Relaxed structures: Pm-3m NiAl(110) on Pca21 ZrO2(110)

3 cells of NiAl(110) on 1 of ZrO2(110), with [1-11] along [001]; the film is strained by +4.5% and +2.8% in the plane and −1.8% along its normal. The learned potential PET-MAD placed the film on the substrate, for up to three pairs of terminations. DFT then relaxed up to 6 Å on each side of the interface, with the rest of the substrate held and the rest of the film rigid, and the same atoms of each slab alone.

The interface (18 Al, 18 Ni, 40 O and 20 Zr atoms), relaxed in r2SCAN+rVV10:
96
Lattice="5.0854 0 0 0 7.3101 0 0 0 43.2" pbc="T T F"
O 3.441 0.464 7.293
O 1.215 3.359 7.26
O 3.852 3.262 7.467
Zr 5.019 1.582 7.741
Zr 0.037 4.946 7.709
O 0.856 6.869 7.802
O 3.312 5.369 8.622
Zr 2.553 3.383 9.045
Zr 2.57 7.21 9.058
O 1.28 1.692 9.37
O 3.845 1.618 9.49
O 0.772 4.556 9.482
O 3.262 3.972 10.911
O 1.264 6.861 10.863
O 3.811 6.755 11.026
Zr 0.03 1.262 11.177
Zr 5.068 5.088 11.321
O 0.712 3.098 11.777
O 3.252 1.59 12.228
Zr 2.551 6.93 12.74
Zr 2.551 3.395 12.865
O 1.272 5.247 12.992
O 0.709 0.697 13.087
O 3.814 5.114 13.12
O 1.272 3.077 14.537
O 3.252 0.184 14.57
O 3.814 2.944 14.665
Zr 0.008 4.796 14.791
Zr 0.008 1.261 14.916
O 0.709 6.601 15.428
O 3.252 5.098 15.88
Zr 2.551 3.129 16.392
Zr 2.551 6.904 16.517
O 1.272 1.446 16.644
O 0.709 4.205 16.739
O 3.814 1.312 16.772
O 3.252 3.693 18.222
O 1.272 6.585 18.189
O 3.814 6.452 18.317
Zr 0.008 0.994 18.443
Zr 0.008 4.769 18.568
O 0.709 2.799 19.08
O 3.246 1.293 19.511
Zr 2.542 6.632 20.018
Zr 2.551 3.101 20.164
O 1.27 4.957 20.292
O 0.726 0.411 20.412
O 3.818 4.817 20.419
O 1.27 2.796 21.831
O 3.297 7.199 21.844
O 3.808 2.625 21.931
Zr 5.057 4.471 22.12
Zr 0.016 1.003 22.254
O 0.683 6.277 22.766
O 3.18 4.785 23.117
Zr 2.518 2.849 23.686
Zr 2.506 6.652 23.657
O 1.322 1.126 23.874
O 0.577 3.727 24.047
O 3.808 1.055 24.095
Al 0.379 3.676 25.842
Al 3.905 1.115 25.932
Ni 1.345 1.005 25.992
Ni 2.961 3.543 26.255
Ni 4.614 5.999 26.283
Al 2.108 5.906 26.363
Al 2.076 2.27 28.002
Ni 4.67 2.341 27.96
Al 0.47 7.247 28.048
Ni 3.061 0.017 28.06
Ni 1.19 4.613 28.108
Al 3.807 4.765 28.132
Ni 1.304 1.102 30.025
Al 3.843 1.129 30.033
Ni 2.91 3.521 30.026
Al 2.13 5.985 30.004
Ni 4.697 5.982 30.033
Al 0.384 3.504 30.054
Al 2.11 2.328 32.014
Ni 4.65 2.329 32.027
Ni 1.26 4.765 32.027
Al 3.805 4.764 32.014
Al 0.414 7.201 32.014
Ni 2.955 7.202 32.027
Ni 1.264 1.109 33.954
Al 3.805 1.108 34.005
Al 0.414 3.545 34.005
Ni 2.959 3.545 33.954
Al 2.11 5.981 34.005
Ni 4.654 5.982 33.954
Ni 4.655 2.326 35.876
Ni 1.264 4.763 35.876
Ni 2.96 7.2 35.876
Al 2.111 2.327 35.992
Al 3.806 4.764 35.992
Al 0.416 7.201 35.992

The strained slab of Pm-3m NiAl(110) alone (18 Al and 18 Ni atoms), relaxed in r2SCAN+rVV10:
36
Lattice="5.0854 0 0 0 7.3101 0 0 0 23.04" pbc="T T F"
Al 3.816 1.042 6.534
Al 0.425 3.479 6.534
Al 2.121 5.916 6.534
Ni 1.273 1.041 6.671
Ni 2.968 3.478 6.672
Ni 4.664 5.916 6.671
Al 2.12 2.26 8.535
Al 3.817 4.697 8.535
Al 0.426 7.133 8.536
Ni 4.663 2.259 8.572
Ni 1.274 4.697 8.571
Ni 2.968 7.133 8.571
Ni 1.273 1.04 10.514
Al 3.817 1.04 10.527
Al 0.427 3.477 10.526
Ni 2.969 3.478 10.514
Al 2.122 5.914 10.526
Ni 4.665 5.914 10.514
Al 2.123 2.257 12.502
Ni 4.664 2.259 12.515
Ni 1.273 4.695 12.515
Al 3.818 4.694 12.502
Al 0.428 7.131 12.502
Ni 2.969 7.132 12.515
Ni 1.277 1.038 14.442
Ni 2.973 3.475 14.442
Ni 4.668 5.912 14.442
Al 3.819 1.038 14.492
Al 0.428 3.475 14.492
Al 2.123 5.911 14.492
Ni 4.669 2.256 16.364
Ni 1.278 4.693 16.364
Ni 2.974 7.129 16.364
Al 2.125 2.257 16.479
Al 3.82 4.694 16.479
Al 0.43 7.13 16.479

The interface (18 Al, 18 Ni, 40 O and 20 Zr atoms), relaxed in r2SCAN+rVV10:
96
Lattice="5.0854 0 0 0 7.3101 0 0 0 43.2" pbc="T T F"
O 2.822 5.507 6.939
Zr 2.353 3.627 7.705
O 3.853 1.583 7.809
O 1.371 1.667 7.827
Zr 2.623 7.285 7.87
O 0.573 4.38 7.969
O 1.244 6.842 9.326
Zr 0.017 1.344 9.444
O 3.165 4.057 9.409
O 3.82 6.774 9.502
Zr 0.008 5.056 9.764
O 0.665 3.089 10.288
O 3.212 1.618 10.653
Zr 2.52 6.98 11.241
Zr 2.534 3.383 11.37
O 0.701 0.701 11.548
O 1.275 5.254 11.478
O 3.812 5.104 11.594
O 3.252 0.184 13.043
O 1.272 3.077 13.01
O 3.814 2.944 13.138
Zr 0.008 4.796 13.264
Zr 0.008 1.261 13.389
O 0.709 6.601 13.901
O 3.252 5.098 14.353
Zr 2.551 3.129 14.865
Zr 2.551 6.904 14.99
O 1.272 1.446 15.117
O 3.814 1.312 15.245
O 0.709 4.205 15.212
O 3.252 3.693 16.695
O 1.272 6.585 16.662
O 3.814 6.452 16.79
Zr 0.008 0.994 16.916
Zr 0.008 4.769 17.041
O 0.709 2.799 17.553
O 3.252 1.297 18.005
Zr 2.551 6.637 18.517
Zr 2.551 3.102 18.642
O 1.272 4.954 18.769
O 0.709 0.403 18.864
O 3.814 4.821 18.897
O 1.279 2.782 20.315
O 3.241 7.193 20.349
O 3.809 2.648 20.435
Zr 5.08 4.482 20.546
Zr 5.073 0.99 20.66
O 0.642 6.286 21.241
O 3.165 4.762 21.596
Zr 2.529 2.91 22.256
Zr 2.523 6.614 22.281
O 1.256 1.136 22.37
O 0.665 3.84 22.494
O 3.733 1.132 22.555
O 3.924 6.152 23.701
Zr 5.056 0.532 23.999
O 1.359 6.308 24.136
O 3.049 3.651 24.236
Zr 5.016 4.498 24.255
O 0.286 2.348 24.814
Al 2.858 3.956 26.171
Al 1.567 6.472 26.16
Al 4.864 1.825 26.505
Ni 4.067 6.673 26.53
Ni 2.411 1.454 26.606
Ni 0.407 4.374 26.712
Ni 0.698 0.473 28.394
Al 1.464 2.926 28.372
Ni 3.951 3.065 28.363
Ni 2.272 5.409 28.38
Al 3.219 0.497 28.491
Al 4.773 5.508 28.534
Ni 2.322 1.773 30.368
Al 4.866 1.775 30.372
Ni 0.615 4.184 30.36
Al 3.141 4.205 30.399
Al 1.478 6.631 30.415
Ni 4.016 6.667 30.47
Ni 0.614 0.549 32.4
Al 3.159 0.55 32.387
Al 1.464 2.987 32.387
Ni 4.004 2.986 32.4
Ni 2.309 5.423 32.4
Al 4.854 5.424 32.387
Ni 2.313 1.77 34.327
Ni 0.618 4.206 34.327
Ni 4.008 6.643 34.327
Al 4.854 1.77 34.377
Al 3.159 4.207 34.377
Al 1.464 6.643 34.377
Ni 0.619 0.552 36.249
Ni 4.009 2.989 36.249
Ni 2.314 5.425 36.249
Al 3.16 0.551 36.364
Al 1.465 2.988 36.364
Al 4.856 5.424 36.364
